Relaxed structures: Cmc21 Ag5SbS4(010) on Pnma CsPbBr3(010)

1 cell of Ag5SbS4(010) on 1 of CsPbBr3(010), with [100] along [001]; the film is strained by +1.9% and −1.8% in the plane and −0.2% along its normal. The learned potential PET-MAD placed the film on the substrate, for up to three pairs of terminations. DFT then relaxed up to 6 Å on each side of the interface, with the rest of the substrate held and the rest of the film rigid, and the same atoms of each slab alone.

The interface (40 Ag, 24 Br, 8 Cs, 8 Pb, 32 S and 8 Sb atoms), relaxed in r2SCAN+rVV10:
120
Lattice="7.9385 0 0 0 8.429 0 0 0 60.48" pbc="T T F"
Br 0.334 0.029 6.707
Br 3.622 4.257 6.711
Cs 7.91 3.66 6.994
Cs 4.011 7.874 6.994
Br 5.485 1.664 9.313
Br 6.424 5.88 9.316
Pb 3.96 4.213 9.634
Pb 0.011 8.424 9.63
Br 1.503 2.573 10.103
Br 2.468 6.785 10.103
Cs 3.791 0.582 12.665
Br 4.482 4.184 12.665
Cs 0.179 4.796 12.665
Br 7.426 8.398 12.665
Br 1.507 2.561 15.196
Br 2.463 6.776 15.196
Pb 0 0 15.604
Pb 3.969 4.215 15.604
Br 5.476 1.653 16.013
Br 6.432 5.868 16.013
Br 0.513 0.031 18.544
Cs 7.76 3.633 18.544
Br 3.457 4.245 18.544
Cs 4.148 7.847 18.544
Br 5.476 1.653 21.075
Br 6.432 5.868 21.075
Pb 0 0 21.483
Pb 3.969 4.215 21.483
Br 1.507 2.561 21.891
Br 2.463 6.776 21.891
Cs 3.947 0.394 24.349
Cs 7.902 4.408 24.43
Br 7.593 0.693 24.483
Br 4.126 3.912 24.48
Br 1.949 6.714 26.358
Br 5.863 6.448 26.524
Pb 3.64 4.654 27.422
Pb 7.574 0.093 27.483
Br 1.162 2.911 28.159
Br 5.208 1.747 28.753
S 0.295 6.651 29.582
S 4.015 6.345 29.688
Sb 2.233 7.897 30.372
Ag 0.535 4.238 30.489
Ag 6.11 7.21 30.804
Ag 3.448 4.426 31.08
Ag 4.644 1.687 31.467
S 6.19 4.158 31.937
Ag 7.663 1.891 32.011
S 2.199 2.638 32.141
S 2.189 6.906 32.632
S 6.121 0.116 32.872
Ag 7.818 5.769 33.008
Ag 4.912 5.915 33.254
Ag 3.625 0.163 33.862
Ag 0.747 0.068 33.994
Ag 6.144 3.284 34.327
Sb 2.191 3.635 34.45
S 0.353 2.219 35.255
S 4.024 2.218 35.252
S 0.054 6.429 35.67
S 4.324 6.429 35.67
Sb 6.159 7.884 36.427
Ag 2.19 7.386 36.7
Ag 4.725 4.353 37.025
Ag 7.591 4.354 37.025
Ag 0.694 1.692 37.783
Ag 3.677 1.687 37.772
S 2.187 4.244 38.122
S 6.156 2.727 38.36
S 6.156 6.94 38.712
S 2.185 0.03 38.947
Ag 0.699 5.905 39.294
Ag 3.683 5.901 39.297
Ag 4.724 0.146 40.043
Ag 7.59 0.14 40.048
Ag 2.19 3.183 40.371
Sb 6.157 3.67 40.644
S 0.054 2.218 41.4
S 4.322 2.219 41.403
S 0.355 6.429 41.819
S 4.023 6.429 41.818
Sb 2.189 7.884 42.575
Ag 6.159 7.386 42.848
Ag 0.756 4.353 43.174
Ag 3.622 4.354 43.173
Ag 4.663 1.692 43.932
Ag 7.646 1.687 43.921
S 6.156 4.244 44.27
S 2.187 2.727 44.508
S 2.187 6.94 44.861
S 6.154 0.03 45.096
Ag 4.669 5.905 45.443
Ag 7.652 5.901 45.446
Ag 0.755 0.146 46.191
Ag 3.621 0.14 46.196
Ag 6.16 3.183 46.52
Sb 2.187 3.67 46.793
S 4.024 2.218 47.549
S 0.353 2.219 47.552
S 0.054 6.429 47.966
S 4.324 6.429 47.967
Sb 6.158 7.88 48.747
Ag 2.19 7.56 48.833
Ag 4.734 4.296 49.243
Ag 7.582 4.301 49.248
Ag 0.73 1.712 50.089
Ag 3.635 1.706 50.076
S 2.187 4.24 50.474
S 6.156 2.717 50.626
S 6.154 6.954 51.112
Ag 0.665 6.1 51.187
Ag 3.719 6.09 51.189
S 2.181 8.355 51.236
Ag 4.728 0.246 52.315
Ag 7.587 0.245 52.321
Ag 2.17 2.937 52.603
Sb 6.147 3.548 53.007
S 4.306 2.185 53.747
S 0.047 2.184 53.763

The strained slab of Cmc21 Ag5SbS4(010) alone (40 Ag, 32 S and 8 Sb atoms), relaxed in r2SCAN+rVV10:
80
Lattice="7.9385 0 0 0 8.429 0 0 0 38.4" pbc="T T F"
S 0.316 6.355 7.068
S 4.025 6.362 7.053
Sb 2.171 7.725 7.79
Ag 6.134 7.087 8.225
Ag 0.792 4.414 8.472
Ag 3.61 4.419 8.483
Ag 4.632 1.863 9.615
Ag 7.662 1.875 9.605
S 6.15 4.123 9.584
S 2.182 2.708 9.708
S 2.182 6.903 10.181
S 6.152 0.011 10.33
Ag 4.695 5.929 10.697
Ag 7.628 5.909 10.693
Ag 0.747 0.074 11.542
Ag 3.591 0.073 11.558
Ag 6.155 3.33 11.982
Sb 2.183 3.641 12.063
S 0.349 2.197 12.845
S 4.02 2.196 12.843
S 0.05 6.408 13.26
S 4.321 6.407 13.261
Sb 6.155 7.863 14.017
Ag 2.186 7.364 14.29
Ag 4.721 4.332 14.616
Ag 7.588 4.333 14.615
Ag 0.69 1.671 15.374
Ag 3.673 1.665 15.363
S 2.183 4.222 15.713
S 6.152 2.705 15.951
S 6.152 6.919 16.303
S 2.181 0.009 16.538
Ag 0.696 5.883 16.885
Ag 3.679 5.879 16.888
Ag 4.721 0.125 17.634
Ag 7.587 0.118 17.639
Ag 2.187 3.162 17.962
Sb 6.153 3.648 18.235
S 0.051 2.196 18.991
S 4.318 2.197 18.994
S 0.351 6.407 19.409
S 4.019 6.408 19.409
Sb 2.186 7.863 20.166
Ag 6.155 7.364 20.439
Ag 0.752 4.332 20.764
Ag 3.618 4.333 20.764
Ag 4.659 1.671 21.522
Ag 7.643 1.665 21.512
S 6.152 4.222 21.861
S 2.183 2.705 22.099
S 2.183 6.919 22.451
S 6.15 0.009 22.686
Ag 4.665 5.883 23.033
Ag 7.648 5.879 23.037
Ag 0.751 0.125 23.782
Ag 3.617 0.118 23.787
Ag 6.156 3.162 24.11
Sb 2.184 3.648 24.383
S 0.349 2.197 25.142
S 4.02 2.196 25.14
S 0.05 6.408 25.557
S 4.321 6.407 25.558
Sb 6.154 7.858 26.338
Ag 2.186 7.538 26.424
Ag 4.73 4.274 26.834
Ag 7.578 4.279 26.838
Ag 0.726 1.69 27.68
Ag 3.631 1.685 27.667
S 2.183 4.218 28.065
S 6.152 2.695 28.217
S 6.15 6.932 28.703
Ag 0.661 6.078 28.778
Ag 3.715 6.069 28.78
S 2.177 8.334 28.827
Ag 4.724 0.224 29.905
Ag 7.583 0.223 29.912
Ag 2.167 2.915 30.194
Sb 6.143 3.527 30.597
S 4.302 2.164 31.338
S 0.043 2.163 31.354

The interface (40 Ag, 24 Br, 8 Cs, 8 Pb, 32 S and 8 Sb atoms), relaxed in r2SCAN+rVV10:
120
Lattice="7.9385 0 0 0 8.429 0 0 0 60.48" pbc="T T F"
Br 1.505 2.503 6.651
Br 2.477 6.724 6.651
Pb 3.928 4.142 6.873
Pb 0.044 8.354 6.873
Br 5.606 1.722 7.432
Br 6.309 5.936 7.438
Br 0.515 0.004 9.699
Cs 7.768 3.653 9.75
Br 3.457 4.221 9.703
Cs 4.153 7.87 9.748
Br 5.476 1.653 12.296
Br 6.432 5.868 12.296
Pb 0 0 12.704
Pb 3.969 4.215 12.704
Br 1.507 2.561 13.112
Br 2.463 6.776 13.112
Cs 3.791 0.582 15.643
Br 4.482 4.184 15.643
Cs 0.179 4.796 15.643
Br 7.426 8.398 15.643
Br 1.507 2.561 18.174
Br 2.463 6.776 18.174
Pb 0 0 18.582
Pb 3.969 4.215 18.582
Br 5.476 1.653 18.991
Br 6.432 5.868 18.991
Br 0.513 0.031 21.521
Cs 7.76 3.633 21.521
Br 3.457 4.245 21.521
Cs 4.148 7.847 21.521
Br 6.334 5.792 24.083
Br 5.504 1.658 24.163
Pb 3.883 4.161 24.469
Br 2.345 6.643 24.491
Pb 7.874 8.305 24.586
Br 1.546 2.373 24.872
Cs 3.886 0.128 27.025
Cs 7.788 4.373 27.213
Br 4.012 4.827 27.479
Br 7.702 7.977 27.531
S 2.061 2.092 29.459
S 5.742 2.096 29.46
Sb 3.901 3.51 30.225
Ag 7.869 2.665 30.699
Ag 2.503 0.134 30.881
Ag 5.359 0.108 30.853
Ag 1.51 5.938 31.983
Ag 6.33 5.944 31.978
S 7.887 8.209 31.993
S 3.916 6.845 32.104
S 3.911 2.493 32.627
S 7.886 4.141 32.713
Ag 6.399 1.533 33.134
Ag 1.401 1.564 33.133
Ag 5.339 4.147 33.94
Ag 2.517 4.153 33.957
Ag 7.884 7.387 34.381
Sb 3.916 7.731 34.492
S 2.079 6.273 35.26
S 5.75 6.272 35.257
S 1.78 2.055 35.675
S 6.051 2.054 35.675
Sb 7.885 3.509 36.432
Ag 3.916 3.011 36.705
Ag 1.379 8.408 37.03
Ag 6.452 8.407 37.03
Ag 2.42 5.746 37.788
Ag 5.404 5.741 37.777
S 3.913 8.298 38.127
S 7.882 6.781 38.365
S 7.883 2.566 38.717
S 3.911 4.084 38.952
Ag 2.426 1.53 39.299
Ag 5.409 1.526 39.303
Ag 6.451 4.2 40.048
Ag 1.378 4.194 40.053
Ag 3.917 7.237 40.376
Sb 7.883 7.724 40.649
S 1.781 6.272 41.405
S 6.048 6.273 41.408
S 2.082 2.054 41.824
S 5.75 2.055 41.823
Sb 3.916 3.509 42.58
Ag 7.885 3.011 42.853
Ag 2.482 8.407 43.179
Ag 5.348 8.408 43.178
Ag 1.434 5.741 43.926
Ag 6.389 5.746 43.937
S 7.883 8.298 44.275
S 3.913 6.781 44.513
S 3.913 2.566 44.866
S 7.88 4.084 45.101
Ag 6.395 1.53 45.447
Ag 1.44 1.526 45.451
Ag 2.482 4.2 46.196
Ag 5.348 4.194 46.201
Ag 7.886 7.237 46.525
Sb 3.914 7.724 46.798
S 2.079 6.273 47.557
S 5.75 6.272 47.554
S 1.78 2.055 47.971
S 6.051 2.054 47.972
Ag 3.916 3.185 48.838
Sb 7.885 3.505 48.752
Ag 6.46 8.35 49.248
Ag 1.37 8.355 49.253
Ag 2.456 5.766 50.094
Ag 5.361 5.76 50.081
S 3.913 8.294 50.479
S 7.882 6.771 50.631
S 7.88 2.579 51.117
Ag 2.391 1.725 51.192
Ag 5.446 1.716 51.194
S 3.907 3.981 51.241
Ag 1.375 4.299 52.326
Ag 6.455 4.3 52.32
Ag 3.897 6.991 52.608
Sb 7.873 7.602 53.012
S 1.773 6.239 53.768
S 6.032 6.239 53.752
